Relaxed structures: Im-3m Na(110) on F-43m YPtSb(110)

8 cells of Na(110) on 3 of YPtSb(110), with [001] along [1-1-2]; the film is strained by −3.9% and −3.9% in the plane and +3.0% along its normal. The learned potential PET-MAD placed the film on the substrate, for up to three pairs of terminations. DFT then relaxed up to 6 Å on each side of the interface, with the rest of the substrate held and the rest of the film rigid, and the same atoms of each slab alone.

The interface (Na32Pt30Sb30Y30), relaxed in r2SCAN+rVV10:
122
Lattice="4.6425 6.5655 0 -9.285 6.5655 0 0 0 46.08" pbc="T T F"
Sb -6.965 6.561 6.71
Sb -2.322 6.561 6.71
Sb 2.32 6.561 6.71
Y -2.319 3.272 6.811
Y -6.962 9.838 6.811
Y -2.319 9.838 6.811
Pt -4.64 4.957 7.005
Pt 0.002 4.957 7.005
Pt -4.64 11.523 7.005
Y 0 0.022 9.134
Pt -2.324 1.679 9.114
Sb -0.001 3.266 9.14
Y -4.642 6.588 9.134
Y 0 6.588 9.134
Pt -6.966 8.244 9.114
Pt -2.324 8.244 9.114
Sb -4.643 9.832 9.14
Sb -0.001 9.832 9.14
Y -2.321 3.283 11.452
Y 2.321 3.283 11.452
Pt -4.643 4.924 11.452
Pt 0 4.924 11.452
Sb -6.964 6.566 11.452
Sb -2.321 6.566 11.452
Sb 2.321 6.565 11.452
Y -2.321 9.848 11.452
Pt -4.643 11.49 11.452
Y 0 0 13.773
Pt -2.321 1.641 13.773
Sb -4.643 3.283 13.773
Sb 0 3.283 13.773
Y -4.643 6.566 13.773
Y 0 6.566 13.773
Pt -6.964 8.207 13.773
Pt -2.321 8.207 13.773
Sb -4.643 9.848 13.773
Y -2.321 3.283 16.095
Y 2.321 3.283 16.095
Pt -4.643 4.924 16.095
Pt 0 4.924 16.095
Sb -6.964 6.566 16.095
Sb -2.321 6.566 16.095
Sb 2.321 6.565 16.095
Y -2.321 9.848 16.095
Pt -4.643 11.49 16.095
Y 0 0 18.416
Pt -2.321 1.641 18.416
Sb -4.643 3.283 18.416
Sb 0 3.283 18.416
Y -4.643 6.566 18.416
Y 0 6.566 18.416
Pt -6.964 8.207 18.416
Pt -2.321 8.207 18.416
Sb -4.643 9.848 18.416
Y -2.321 3.283 20.737
Y 2.321 3.283 20.737
Pt -4.643 4.924 20.737
Pt 0 4.924 20.737
Sb -6.964 6.566 20.737
Sb -2.321 6.566 20.737
Sb 2.321 6.565 20.737
Y -2.321 9.848 20.737
Pt -4.643 11.49 20.737
Y 0 0 23.058
Pt -2.321 1.641 23.058
Sb -4.643 3.283 23.058
Sb 0 3.283 23.058
Y -4.643 6.566 23.058
Y 0 6.566 23.058
Pt -6.964 8.207 23.058
Pt -2.321 8.207 23.058
Sb -4.643 9.848 23.058
Pt -4.638 4.943 25.341
Pt 0 4.941 25.319
Pt -4.653 11.497 25.317
Y -2.329 3.257 25.427
Sb -2.321 6.548 25.374
Sb -6.964 6.552 25.389
Sb 2.314 6.553 25.367
Y -6.957 9.8 25.415
Y -2.319 9.838 25.404
Y -4.636 6.547 27.647
Y 0.007 6.583 27.611
Y 4.612 6.556 27.597
Pt -2.327 8.175 27.635
Sb 0.05 3.305 27.67
Pt 2.334 8.158 27.728
Sb -4.677 9.844 27.734
Sb -4.664 3.308 27.841
Pt -6.985 8.1 27.756
Na -2.041 4.367 29.469
Na -2.625 11.172 29.507
Na 2.317 4.511 29.569
Na 0.234 1.771 30.415
Na -2.167 7.83 30.511
Na 1.509 7.863 30.521
Na -5.715 8.125 30.493
Na -4.611 4.552 31.02
Na 0.078 5.881 33.047
Na 3.581 6.161 33.234
Na -6.834 6.091 33.374
Na -4.236 9.601 33.399
Na -1.993 2.949 33.487
Na 1.577 2.844 33.579
Na -3.327 6.278 33.621
Na -0.791 9.245 33.7
Na 0.295 1.204 36.53
Na -4.347 4.487 36.53
Na -0.865 4.487 36.53
Na 2.617 4.487 36.53
Na -5.508 7.77 36.53
Na -2.026 7.77 36.53
Na 1.456 7.77 36.53
Na -3.186 11.053 36.53
Na -2.022 2.85 39.494
Na 1.46 2.85 39.494
Na -6.665 6.132 39.494
Na -3.183 6.132 39.494
Na 0.299 6.132 39.494
Na 3.781 6.132 39.494
Na -4.344 9.415 39.494
Na -0.862 9.415 39.494

The strained slab of Im-3m Na(110) alone (Na32), relaxed in r2SCAN+rVV10:
32
Lattice="4.6425 6.5655 0 -9.285 6.5655 0 0 0 22.4" pbc="T T F"
Na 0.308 1.202 6.636
Na -4.334 4.485 6.636
Na -0.853 4.485 6.636
Na 2.629 4.485 6.636
Na -5.495 7.768 6.636
Na -2.013 7.768 6.636
Na 1.469 7.768 6.636
Na -3.174 11.05 6.636
Na -2.016 2.842 9.685
Na 1.466 2.842 9.685
Na -6.659 6.125 9.685
Na -3.177 6.125 9.685
Na 0.305 6.125 9.685
Na 3.787 6.125 9.685
Na -4.338 9.408 9.685
Na -0.856 9.408 9.685
Na 0.308 1.195 12.698
Na -4.335 4.478 12.698
Na -0.853 4.478 12.698
Na 2.629 4.478 12.698
Na -5.495 7.761 12.698
Na -2.014 7.761 12.698
Na 1.468 7.761 12.698
Na -3.174 11.043 12.698
Na -2.01 2.84 15.661
Na 1.472 2.84 15.661
Na -6.653 6.123 15.661
Na -3.171 6.123 15.661
Na 0.311 6.123 15.661
Na 3.793 6.123 15.661
Na -4.331 9.406 15.661
Na -0.85 9.406 15.661
